Relaxed structures: C2/m MnPS3(001) on Fm-3m KCl(100)

3 cells of MnPS3(001) on 5 of KCl(100), with [100] along [001]; the film is strained by +3.5% and −0.4% in the plane and −1.7% along its normal. The learned potential PET-MAD placed the film on the substrate, for up to three pairs of terminations. DFT then relaxed up to 6 Å on each side of the interface, with the rest of the substrate held and the rest of the film rigid, and the same atoms of each slab alone.

The interface (30 Cl, 30 K, 18 Mn, 18 P and 54 S atoms), relaxed in r2SCAN+rVV10:
150
Lattice="4.4126 4.4126 0 -13.2377 8.8252 0 0 0 48" pbc="T T F"
Cl -0.003 0.002 6.611
K -2.207 2.208 6.637
K 2.205 2.208 6.637
Cl -4.415 4.414 6.611
Cl -0.003 4.414 6.611
K -6.62 6.621 6.637
K -2.207 6.621 6.637
Cl -8.828 8.827 6.611
Cl -4.415 8.827 6.611
K -6.62 11.033 6.637
K 0.007 0.005 9.729
Cl -2.204 2.209 9.729
Cl 2.209 2.209 9.729
K -4.405 4.418 9.729
K 0.007 4.418 9.729
Cl -6.617 6.622 9.729
Cl -2.204 6.622 9.729
K -8.818 8.83 9.729
K -4.405 8.83 9.729
Cl -6.617 11.035 9.729
Cl 0 0 12.853
K -2.206 2.206 12.853
K 2.206 2.206 12.853
Cl -4.413 4.413 12.853
Cl 0 4.413 12.853
K -6.619 6.619 12.853
K -2.206 6.619 12.853
Cl -8.825 8.825 12.853
Cl -4.413 8.825 12.853
K -6.619 11.031 12.853
K 0 0 15.973
Cl -2.206 2.206 15.973
Cl 2.206 2.206 15.973
K -4.413 4.413 15.973
K 0 4.413 15.973
Cl -6.619 6.619 15.973
Cl -2.206 6.619 15.973
K -8.825 8.825 15.973
K -4.413 8.825 15.973
Cl -6.619 11.031 15.973
K -2.195 2.206 19.094
Cl -4.402 4.42 19.083
Cl 0.012 4.412 19.11
K -6.609 6.632 19.086
K -2.187 6.619 19.084
Cl -8.818 8.83 19.112
Cl -4.394 8.829 19.087
K -11.031 11.025 19.101
K -6.609 11.033 19.095
Cl -8.823 13.229 19.109
Cl -2.188 2.227 22.193
K -4.393 4.446 22.159
K 0.009 4.423 22.234
Cl -6.598 6.641 22.187
Cl -2.176 6.632 22.185
K -8.81 8.826 22.236
K -4.369 8.838 22.168
Cl -11.048 11.011 22.218
Cl -6.588 11.04 22.195
K -8.828 13.225 22.223
S -0.095 2.41 25.402
S -2.687 4.773 25.421
S -8.571 6.249 25.422
S -5.052 7.369 25.428
S -1.567 8.294 25.429
S -10.935 8.836 25.406
S 3.226 3.335 25.46
S 0.812 5.876 25.456
S -7.471 9.747 25.458
P 1.813 1.92 25.91
P -4.082 3.377 25.949
P -5.556 9.267 25.947
Mn -0.655 4.366 27.035
Mn 2.788 5.342 27.037
Mn -6.535 5.839 27.023
Mn -3.094 6.811 27.025
Mn -8.98 8.278 27.037
Mn -8.004 11.723 27.039
P 1.811 1.919 28.107
P -4.078 3.386 28.137
P -5.547 9.269 28.136
S 0.408 0.517 28.61
S -2.17 2.893 28.639
S 1.31 3.818 28.632
S -4.569 5.294 28.634
S -1.074 6.398 28.628
S -6.947 7.859 28.627
S -3.639 8.777 28.635
S -9.528 10.245 28.633
S -6.04 11.176 28.64
S 1.761 1.87 31.881
S -4.122 3.341 31.881
S -0.666 4.408 31.874
S 2.828 5.327 31.874
S -6.549 5.879 31.874
S -3.055 6.798 31.874
S -8.939 8.269 31.874
S -5.593 9.225 31.881
S -8.02 11.762 31.874
P 0.326 0.435 32.384
P -1.145 6.318 32.384
P -7.029 7.789 32.384
Mn -2.121 2.885 33.462
Mn 1.305 3.872 33.462
Mn -4.578 5.343 33.462
Mn -3.591 8.768 33.462
Mn -9.475 10.239 33.462
Mn -6.049 11.226 33.462
P 0.33 0.439 34.541
P -1.141 6.322 34.541
P -7.025 7.793 34.541
S 3.306 3.415 35.043
S -2.577 4.886 35.043
S -8.46 6.357 35.043
S -0.15 2.349 35.051
S 0.769 5.842 35.051
S -5.115 7.313 35.051
S -1.621 8.232 35.051
S -10.998 8.784 35.051
S -7.504 9.703 35.051
S 0.306 0.415 38.265
S -2.121 2.953 38.257
S 1.373 3.872 38.257
S -4.51 5.343 38.257
S -1.165 6.299 38.265
S -7.048 7.77 38.265
S -3.591 8.836 38.257
S -9.475 10.307 38.257
S -5.981 11.226 38.257
P 3.283 3.392 38.768
P -2.6 4.863 38.768
P -8.484 6.334 38.768
Mn -0.15 2.417 39.846
Mn 0.837 5.843 39.846
Mn -5.047 7.313 39.846
Mn -1.621 8.3 39.846
Mn -10.93 8.784 39.846
Mn -7.504 9.771 39.846
P 3.287 3.396 40.924
P -2.596 4.867 40.924
P -8.48 6.338 40.924
S 1.851 1.96 41.427
S -4.032 3.431 41.427
S -0.686 4.387 41.435
S 2.808 5.306 41.435
S -6.57 5.858 41.435
S -3.076 6.777 41.435
S -8.959 8.248 41.435
S -5.503 9.315 41.427
S -8.04 11.742 41.435

The strained slab of C2/m MnPS3(001) alone (18 Mn, 18 P and 54 S atoms), relaxed in r2SCAN+rVV10:
90
Lattice="4.4126 4.4126 0 -13.2377 8.8252 0 0 0 30.24" pbc="T T F"
S -0.098 2.405 7.125
S 3.206 3.314 7.132
S -2.678 4.785 7.133
S 0.827 5.892 7.125
S -8.562 6.255 7.133
S -5.058 7.363 7.126
S -1.569 8.288 7.125
S -10.941 8.835 7.125
S -7.453 9.759 7.126
P 1.806 1.914 7.637
P -4.077 3.384 7.637
P -5.549 9.267 7.638
Mn -0.651 4.368 8.728
Mn 2.789 5.34 8.728
Mn -6.535 5.838 8.728
Mn -3.095 6.811 8.728
Mn -8.979 8.282 8.728
Mn -8.005 11.722 8.728
P 1.809 1.917 9.826
P -4.074 3.388 9.827
P -5.546 9.271 9.827
S 0.404 0.512 10.318
S -2.169 2.893 10.332
S 1.314 3.822 10.332
S -4.57 5.293 10.332
S -1.066 6.395 10.317
S -6.95 7.866 10.316
S -3.64 8.775 10.333
S -9.523 10.247 10.332
S -6.041 11.177 10.333
S 1.783 1.891 13.539
S -4.101 3.362 13.539
S -0.644 4.429 13.531
S 2.85 5.348 13.531
S -6.527 5.9 13.531
S -3.034 6.819 13.531
S -8.917 8.29 13.531
S -5.571 9.246 13.539
S -7.998 11.783 13.531
P 0.347 0.456 14.042
P -1.124 6.339 14.042
P -7.007 7.81 14.042
Mn -2.099 2.906 15.12
Mn 1.327 3.893 15.12
Mn -4.557 5.364 15.12
Mn -3.57 8.789 15.12
Mn -9.454 10.26 15.12
Mn -6.028 11.247 15.12
P 0.351 0.46 16.198
P -1.12 6.343 16.198
P -7.003 7.814 16.198
S -0.129 2.37 16.709
S 3.328 3.436 16.701
S -2.555 4.907 16.701
S 0.79 5.863 16.709
S -8.439 6.378 16.701
S -5.093 7.334 16.709
S -1.599 8.253 16.709
S -10.977 8.805 16.709
S -7.483 9.724 16.709
S 0.328 0.436 19.923
S -2.099 2.974 19.915
S 1.395 3.893 19.915
S -4.489 5.364 19.915
S -1.143 6.32 19.923
S -7.027 7.79 19.923
S -3.57 8.857 19.915
S -9.453 10.328 19.915
S -5.96 11.247 19.915
P 3.305 3.413 20.425
P -2.579 4.884 20.425
P -8.462 6.355 20.425
Mn -0.128 2.438 21.503
Mn 0.858 5.863 21.503
Mn -5.025 7.334 21.503
Mn -1.599 8.321 21.503
Mn -10.909 8.805 21.503
Mn -7.483 9.792 21.503
P 3.309 3.417 22.582
P -2.575 4.888 22.582
P -8.458 6.359 22.582
S 1.873 1.981 23.085
S -4.011 3.452 23.085
S -0.665 4.408 23.092
S 2.829 5.327 23.092
S -6.548 5.879 23.092
S -3.054 6.798 23.092
S -8.938 8.269 23.092
S -5.481 9.336 23.085
S -8.019 11.763 23.092
